Relaxed structures: Amm2 BaTiO3(100) on P4/nmm BiOF(001)

4 cells of BaTiO3(100) on 5 of BiOF(001), with [01-1] along [120]; the film is strained by +4.0% and +3.7% in the plane and −2.3% along its normal. The learned potential PET-MAD placed the film on the substrate, for up to three pairs of terminations. DFT then relaxed up to 6 Å on each side of the interface, with the rest of the substrate held and the rest of the film rigid, and the same atoms of each slab alone.

The interface (20 Ba, 30 Bi, 30 F, 90 O and 20 Ti atoms), relaxed in r2SCAN+rVV10:
190
Lattice="3.7289 7.4578 0 -7.4578 3.7289 0 0 0 50.4" pbc="T T F"
F -5.457 3.902 7.101
F -1.728 3.902 7.101
F -5.457 7.631 7.101
F -1.728 7.631 7.101
F 2.001 7.631 7.101
Bi -0.102 1.746 7.924
Bi -3.831 5.475 7.924
Bi -0.102 5.475 7.924
Bi -3.831 9.204 7.924
Bi -0.102 9.204 7.924
O -1.885 1.847 9.233
O -3.744 3.707 9.232
O -0.016 3.707 9.232
O -5.613 5.576 9.233
O -1.885 5.576 9.233
O 1.844 5.576 9.233
O -3.744 7.436 9.232
O -0.016 7.436 9.232
O 3.713 7.435 9.232
O -1.885 9.305 9.233
Bi -5.639 3.669 10.52
Bi -1.91 3.669 10.52
Bi 1.819 3.669 10.52
Bi -1.91 7.398 10.52
Bi 1.819 7.398 10.52
F -3.68 1.938 11.394
F 0.049 1.938 11.394
F -3.68 5.666 11.394
F 0.049 5.666 11.394
F -3.68 9.395 11.394
F -5.593 3.729 13.274
F -1.864 3.729 13.274
F 1.864 3.729 13.274
F -1.864 7.458 13.274
F 1.864 7.458 13.274
Bi -3.729 1.864 14.124
Bi 0 1.864 14.124
Bi -3.729 5.593 14.124
Bi 0 5.593 14.124
Bi -3.729 9.322 14.124
O 0 0 15.421
O -1.864 1.864 15.421
O -3.729 3.729 15.421
O 0 3.729 15.421
O -5.593 5.593 15.421
O -1.864 5.593 15.421
O 1.864 5.593 15.421
O -3.729 7.458 15.421
O 0 7.458 15.421
O -1.864 9.322 15.421
Bi -5.593 3.729 16.718
Bi -1.864 3.729 16.718
Bi 1.864 3.729 16.718
Bi -1.864 7.458 16.718
Bi 1.864 7.458 16.718
F -3.729 1.864 17.568
F 0 1.864 17.568
F -3.729 5.593 17.568
F 0 5.593 17.568
F -3.729 9.322 17.568
F -5.673 3.948 19.444
F -1.571 7.434 19.427
F 1.762 7.662 19.439
F 1.802 3.652 19.518
F -1.695 3.837 19.451
Bi 0.017 1.841 20.317
Bi -0.065 5.497 20.297
Bi 0.006 9.197 20.254
Bi -3.874 5.561 20.377
Bi -3.802 9.201 20.403
O -1.885 5.596 21.535
O 3.682 7.402 21.518
O -1.886 1.934 21.616
O -3.854 3.719 21.59
O 0.106 7.428 21.599
O -1.903 9.153 21.55
O -0.026 3.779 21.727
O 1.925 5.544 21.747
O -5.706 5.584 21.721
O -3.785 7.349 21.743
Bi -2.011 3.739 22.903
Bi -1.707 7.4 22.949
Bi 1.904 7.529 22.896
Bi -5.595 3.482 22.975
Bi 1.794 3.685 22.991
F -0.187 9.327 23.539
F 0.409 5.995 23.868
F -3.263 8.875 23.939
F -0.487 2.36 23.969
F -4.334 5.117 24.023
O -5.638 3.122 25.676
O -2.611 3.625 25.719
O -1.009 7.338 25.776
O 1.823 8.409 25.849
O 2.576 5.593 25.942
O -3.905 6.731 25.946
O 0.905 1.924 26.046
Ti -1.162 2.605 25.954
O -0.095 4.668 26.043
Ti -5.011 4.793 25.968
Ti 0.519 6.331 25.957
Ti -3.334 8.41 25.95
Ba -0.263 9.304 27.54
Ba -2.118 5.551 27.699
O -4.676 4.663 27.799
O 0.762 6.585 27.826
Ba 3.443 7.433 27.776
O -2.895 8.544 27.751
O -1.067 2.746 27.856
Ba 1.57 3.732 27.887
O 0.874 1.784 29.742
O -5.715 2.882 29.744
O 2.735 5.556 29.745
O -3.831 6.657 29.717
O -1.061 7.452 29.741
Ti -1.372 2.717 29.761
O -2.917 3.68 29.764
Ti -5.022 4.559 29.762
O -0.172 4.799 29.756
Ti 0.5 6.512 29.758
Ti -3.148 8.347 29.761
O 1.687 8.473 29.776
O -1.048 2.83 31.682
Ba 1.581 3.707 31.681
O -4.777 4.695 31.682
Ba -2.148 5.571 31.681
O 0.816 6.559 31.682
Ba 3.445 7.436 31.681
O -2.912 8.424 31.682
Ba -0.283 9.3 31.681
O -2.006 1.028 33.621
O 0.826 1.811 33.621
Ti -1.318 2.742 33.62
O -5.734 2.893 33.621
O -2.903 3.675 33.621
Ti -5.047 4.606 33.62
O -0.141 4.757 33.621
O 2.691 5.54 33.621
Ti 0.546 6.471 33.62
O -3.87 6.622 33.621
O -1.038 7.404 33.621
Ti -3.183 8.335 33.62
O -1.048 2.83 35.562
Ba 1.581 3.707 35.561
O -4.777 4.695 35.562
Ba -2.148 5.571 35.561
O 0.816 6.559 35.562
Ba 3.445 7.436 35.561
O -2.912 8.424 35.562
Ba -0.283 9.3 35.561
O -2.006 1.028 37.501
O 0.826 1.811 37.501
Ti -1.318 2.742 37.5
O -5.734 2.893 37.501
O -2.903 3.675 37.501
Ti -5.047 4.606 37.5
O -0.141 4.757 37.501
O 2.691 5.54 37.501
Ti 0.546 6.471 37.5
O -3.87 6.622 37.501
O -1.038 7.404 37.501
Ti -3.183 8.335 37.5
O -1.041 2.833 39.423
Ba 1.572 3.703 39.411
O -4.77 4.698 39.423
Ba -2.157 5.568 39.411
O 0.824 6.562 39.423
Ba 3.436 7.432 39.411
O -2.905 8.427 39.423
Ba -0.293 9.296 39.411
O -2.036 1.021 41.395
O 0.803 1.818 41.395
Ti -1.311 2.744 41.411
O -5.765 2.885 41.395
O -2.926 3.683 41.395
Ti -5.04 4.608 41.411
O -0.172 4.75 41.395
O 2.667 5.547 41.395
Ti 0.553 6.472 41.411
O -3.901 6.614 41.395
O -1.062 7.412 41.395
Ti -3.176 8.337 41.411
Ba 1.539 3.696 43.177
Ba -2.19 5.561 43.177
Ba 3.403 7.425 43.177
Ba -0.326 9.29 43.177
O -1.02 2.836 43.257
O -4.749 4.7 43.257
O 0.844 6.565 43.257
O -2.885 8.429 43.257

The strained slab of Amm2 BaTiO3(100) alone (20 Ba, 60 O and 20 Ti atoms), relaxed in r2SCAN+rVV10:
100
Lattice="3.7289 7.4578 0 -7.4578 3.7289 0 0 0 30.72" pbc="T T F"
O 0.792 1.948 6.679
O -5.545 3.124 6.657
O -2.602 3.62 6.656
O 0.049 4.988 6.656
O -3.832 6.498 6.68
O -1.072 7.541 6.679
O 1.761 8.362 6.679
O -4.466 9.214 6.656
Ti -1.217 2.556 6.798
Ti -5.074 4.806 6.798
Ti 0.519 6.67 6.798
Ti -3.082 8.15 6.798
Ba 1.582 3.826 8.517
Ba -2.073 5.468 8.518
Ba 3.52 7.333 8.518
Ba -0.283 9.42 8.518
O -1.003 2.746 8.638
O -4.789 4.784 8.638
O 0.804 6.648 8.638
O -2.867 8.339 8.638
O -5.713 2.935 10.547
O -2.851 3.669 10.547
O -0.12 4.799 10.547
O 2.742 5.534 10.547
O -2.008 1.011 10.597
O 0.823 1.838 10.597
Ti -1.306 2.689 10.59
Ti -5.066 4.646 10.59
Ti 0.528 6.511 10.59
O -3.872 6.604 10.597
O -1.041 7.432 10.597
Ti -3.17 8.283 10.59
O -1.04 2.83 12.507
Ba 1.589 3.706 12.506
O -4.769 4.694 12.507
Ba -2.14 5.571 12.506
O 0.824 6.559 12.507
Ba 3.453 7.435 12.506
O -2.905 8.423 12.507
Ba -0.276 9.299 12.506
O -1.998 1.028 14.446
O 0.834 1.81 14.446
Ti -1.311 2.741 14.445
O -5.727 2.892 14.446
O -2.895 3.675 14.446
Ti -5.039 4.606 14.445
O -0.133 4.757 14.446
O 2.698 5.539 14.446
Ti 0.554 6.47 14.445
O -3.862 6.621 14.446
O -1.031 7.404 14.446
Ti -3.175 8.334 14.445
O -1.04 2.83 16.386
Ba 1.589 3.706 16.385
O -4.769 4.694 16.386
Ba -2.14 5.571 16.385
O 0.824 6.559 16.386
Ba 3.453 7.435 16.385
O -2.905 8.423 16.386
Ba -0.276 9.299 16.385
O -1.998 1.028 18.325
O 0.834 1.81 18.325
Ti -1.311 2.741 18.324
O -5.727 2.892 18.325
O -2.895 3.675 18.325
Ti -5.039 4.606 18.324
O -0.133 4.757 18.325
O 2.698 5.539 18.325
Ti 0.554 6.47 18.324
O -3.862 6.621 18.325
O -1.031 7.404 18.325
Ti -3.175 8.334 18.324
O -1.033 2.833 20.247
Ba 1.58 3.702 20.235
O -4.762 4.697 20.247
Ba -2.149 5.567 20.235
O 0.831 6.562 20.247
Ba 3.444 7.431 20.235
O -2.897 8.426 20.247
Ba -0.285 9.296 20.235
O -2.029 1.02 22.219
O 0.81 1.818 22.22
Ti -1.304 2.743 22.235
O -5.758 2.884 22.219
O -2.919 3.682 22.22
Ti -5.033 4.607 22.235
O -0.164 4.749 22.219
O 2.675 5.546 22.22
Ti 0.561 6.472 22.235
O -3.893 6.613 22.219
O -1.054 7.411 22.22
Ti -3.168 8.336 22.235
Ba 1.546 3.696 24.002
Ba -2.183 5.56 24.002
Ba 3.41 7.424 24.002
Ba -0.318 9.289 24.002
O -1.013 2.835 24.082
O -4.742 4.7 24.082
O 0.852 6.564 24.082
O -2.877 8.429 24.082

The interface (20 Ba, 30 Bi, 30 F, 90 O and 20 Ti atoms), relaxed in r2SCAN+rVV10:
190
Lattice="3.7289 7.4578 0 -7.4578 3.7289 0 0 0 50.4" pbc="T T F"
F -5.457 3.902 6.793
F -1.728 3.902 6.793
F -5.457 7.631 6.793
F -1.728 7.631 6.793
F 2.001 7.631 6.793
Bi -0.102 1.746 7.617
Bi -3.831 5.475 7.617
Bi -0.102 5.475 7.617
Bi -3.831 9.204 7.617
Bi -0.102 9.204 7.617
O -1.885 1.847 8.925
O -3.744 3.707 8.924
O -0.016 3.707 8.924
O -5.613 5.576 8.925
O -1.885 5.576 8.925
O 1.844 5.576 8.925
O -3.744 7.436 8.924
O -0.016 7.436 8.924
O 3.713 7.435 8.924
O -1.885 9.305 8.925
Bi -5.639 3.669 10.213
Bi -1.91 3.669 10.213
Bi 1.819 3.669 10.213
Bi -1.91 7.398 10.213
Bi 1.819 7.398 10.213
F -3.68 1.938 11.086
F 0.049 1.938 11.086
F -3.68 5.666 11.086
F 0.049 5.666 11.086
F -3.68 9.395 11.086
F -5.593 3.729 12.966
F -1.864 3.729 12.966
F 1.864 3.729 12.966
F -1.864 7.458 12.966
F 1.864 7.458 12.966
Bi -3.729 1.864 13.816
Bi 0 1.864 13.816
Bi -3.729 5.593 13.816
Bi 0 5.593 13.816
Bi -3.729 9.322 13.816
O 0 0 15.114
O -1.864 1.864 15.114
O -3.729 3.729 15.114
O 0 3.729 15.114
O -5.593 5.593 15.114
O -1.864 5.593 15.114
O 1.864 5.593 15.114
O -3.729 7.458 15.114
O 0 7.458 15.114
O -1.864 9.322 15.114
Bi -5.593 3.729 16.411
Bi -1.864 3.729 16.411
Bi 1.864 3.729 16.411
Bi -1.864 7.458 16.411
Bi 1.864 7.458 16.411
F -3.729 1.864 17.261
F 0 1.864 17.261
F -3.729 5.593 17.261
F 0 5.593 17.261
F -3.729 9.322 17.261
F -1.694 3.929 19.118
F 1.667 3.867 19.131
F -1.639 7.316 19.106
F 1.722 7.282 19.127
F -5.632 3.745 19.159
Bi 0.009 5.613 19.845
Bi 0.062 1.846 20.031
Bi -3.752 5.546 20.019
Bi -0.045 9.337 20.049
Bi -3.678 9.396 20.049
O -3.643 3.744 21.228
O -1.847 9.239 21.244
O -1.844 1.858 21.327
O -0.021 3.731 21.346
O -1.892 5.643 21.286
O -5.59 5.678 21.263
O -3.737 7.471 21.325
O 3.67 7.468 21.266
O 1.882 5.581 21.363
O 0.044 7.458 21.357
Bi -1.872 3.798 22.498
Bi -5.591 7.431 22.482
Bi -1.833 7.462 22.532
Bi 1.921 7.468 22.507
Bi -5.463 3.756 23.416
F -3.762 5.468 23.585
F -0.54 5.552 23.578
F -0.175 9.337 23.579
F 0.417 1.714 23.682
F -3.54 9.721 23.663
O -5.26 3.796 25.509
Ba -2.484 4.85 25.99
O -1.434 2.069 26.1
Ba 1.131 2.894 26.073
O -3.206 7.598 26.107
Ba -0.604 8.454 26.08
O 0.547 5.756 26.161
Ba 3.122 6.592 26.154
O -4.259 5.711 27.843
Ti -1.713 2.007 27.894
O -3.348 2.971 27.866
O -6.909 4.736 27.877
Ti 0.193 5.647 27.931
Ti -3.524 7.459 27.896
O -2.311 9.586 27.905
Ti -5.317 3.813 28.034
O -0.533 3.92 27.962
O -1.428 6.575 27.965
O 1.324 7.736 27.984
O -5.107 8.426 27.98
O -1.407 2.047 29.915
Ba 1.206 2.921 29.911
O -5.146 3.889 29.876
Ba -2.473 4.771 29.921
O 0.477 5.75 29.93
Ba 3.062 6.623 29.9
O -3.255 7.587 29.911
Ba -0.638 8.448 29.911
O 0.468 1 31.836
Ti -1.677 1.931 31.834
O -3.261 2.864 31.836
Ti -5.405 3.795 31.834
O -0.499 3.946 31.835
O 2.332 4.729 31.836
Ti 0.188 5.66 31.834
O -4.228 5.811 31.835
O -1.397 6.593 31.836
Ti -3.541 7.524 31.834
O 1.365 7.675 31.835
O -2.364 9.54 31.835
O -1.406 2.019 33.776
Ba 1.223 2.896 33.775
O -5.135 3.884 33.776
Ba -2.506 4.76 33.775
O 0.458 5.748 33.776
Ba 3.087 6.625 33.775
O -3.271 7.613 33.776
Ba -0.642 8.489 33.775
O 0.468 1 35.715
Ti -1.677 1.931 35.714
O -3.261 2.864 35.715
Ti -5.405 3.795 35.714
O -0.499 3.946 35.715
O 2.332 4.729 35.715
Ti 0.188 5.66 35.714
O -4.228 5.811 35.715
O -1.397 6.593 35.715
Ti -3.541 7.524 35.714
O 1.365 7.675 35.715
O -2.364 9.54 35.715
O -1.406 2.019 37.655
Ba 1.223 2.896 37.654
O -5.135 3.884 37.655
Ba -2.506 4.76 37.654
O 0.458 5.748 37.655
Ba 3.087 6.625 37.654
O -3.271 7.613 37.655
Ba -0.642 8.489 37.654
O 0.485 1.008 39.587
Ti -1.691 1.924 39.572
O -3.244 2.872 39.587
Ti -5.42 3.788 39.572
O -0.497 3.962 39.587
O 2.349 4.737 39.587
Ti 0.174 5.653 39.572
O -4.226 5.826 39.587
O -1.379 6.601 39.587
Ti -3.555 7.517 39.572
O 1.367 7.691 39.587
O -2.362 9.555 39.587
O -1.399 2.021 41.522
O -5.128 3.885 41.522
O 0.465 5.75 41.522
O -3.263 7.614 41.522
Ba 1.233 2.901 41.635
Ba -2.496 4.765 41.635
Ba 3.098 6.629 41.635
Ba -0.631 8.494 41.635
Ti -1.665 1.934 43.361
Ti -5.394 3.799 43.361
Ti 0.199 5.663 43.361
Ti -3.53 7.528 43.361
O -3.174 2.886 43.468
O -0.436 3.995 43.467
O -6.903 4.751 43.468
O -4.165 5.859 43.467
O -1.309 6.615 43.468
O 1.429 7.723 43.467
O -5.038 8.48 43.468
O -2.3 9.588 43.467

The strained slab of Amm2 BaTiO3(100) alone (20 Ba, 60 O and 20 Ti atoms), relaxed in r2SCAN+rVV10:
100
Lattice="3.7289 7.4578 0 -7.4578 3.7289 0 0 0 30.72" pbc="T T F"
O -1.333 2.045 6.659
Ba 1.237 2.905 6.742
O -5.061 3.91 6.659
Ba -2.492 4.769 6.742
O 0.532 5.774 6.659
Ba 3.101 6.634 6.742
O -3.197 7.639 6.659
Ba -0.627 8.498 6.742
O 0.502 1.031 8.527
Ti -1.613 1.953 8.508
O -3.227 2.895 8.527
Ti -5.342 3.818 8.508
O -0.474 3.959 8.527
O 2.366 4.76 8.527
Ti 0.252 5.682 8.508
O -4.203 5.823 8.527
O -1.363 6.624 8.527
Ti -3.477 7.546 8.508
O 1.391 7.688 8.527
O -2.338 9.552 8.527
O -1.348 2.042 10.495
Ba 1.272 2.914 10.521
O -5.077 3.907 10.495
Ba -2.457 4.779 10.521
O 0.517 5.771 10.495
Ba 3.137 6.643 10.521
O -3.212 7.636 10.495
Ba -0.592 8.508 10.521
Ti -1.622 1.952 12.421
O -3.207 2.886 12.422
Ti -5.351 3.816 12.421
O -0.445 3.967 12.422
O -6.936 4.75 12.422
Ti 0.242 5.681 12.421
O -4.174 5.832 12.422
O -1.342 6.614 12.422
Ti -3.487 7.545 12.421
O 1.42 7.696 12.422
O -5.071 8.479 12.422
O -2.309 9.561 12.422
O -1.352 2.041 14.363
Ba 1.277 2.917 14.362
O -5.081 3.905 14.363
Ba -2.452 4.781 14.362
O 0.513 5.77 14.363
Ba 3.142 6.646 14.362
O -3.216 7.634 14.363
Ba -0.587 8.51 14.362
Ti -1.622 1.952 16.301
O -3.207 2.886 16.302
Ti -5.351 3.816 16.301
O -0.445 3.967 16.302
O -6.936 4.75 16.302
Ti 0.242 5.681 16.301
O -4.174 5.832 16.302
O -1.342 6.614 16.302
Ti -3.487 7.545 16.301
O 1.42 7.696 16.302
O -5.071 8.479 16.302
O -2.309 9.561 16.302
O -1.352 2.041 18.242
Ba 1.277 2.917 18.241
O -5.081 3.905 18.242
Ba -2.452 4.781 18.241
O 0.513 5.77 18.242
Ba 3.142 6.646 18.241
O -3.216 7.634 18.242
Ba -0.587 8.51 18.241
Ti -1.637 1.945 20.158
O -3.189 2.894 20.174
Ti -5.365 3.81 20.158
O -0.443 3.983 20.174
O -6.918 4.758 20.174
Ti 0.228 5.674 20.158
O -4.172 5.847 20.174
O -1.325 6.623 20.174
Ti -3.501 7.539 20.158
O 1.422 7.712 20.174
O -5.054 8.487 20.174
O -2.307 9.576 20.174
O -1.345 2.042 22.109
O -5.074 3.907 22.109
O 0.52 5.771 22.109
O -3.209 7.636 22.109
Ba 1.288 2.922 22.222
Ba -2.441 4.786 22.222
Ba 3.152 6.651 22.222
Ba -0.577 8.515 22.222
Ti -1.611 1.956 23.948
Ti -5.34 3.82 23.948
Ti 0.253 5.684 23.948
Ti -3.475 7.549 23.948
O -3.119 2.908 24.055
O -0.381 4.016 24.054
O -6.848 4.772 24.055
O -4.11 5.88 24.054
O -1.255 6.637 24.055
O 1.483 7.745 24.054
O -4.984 8.501 24.055
O -2.246 9.609 24.054
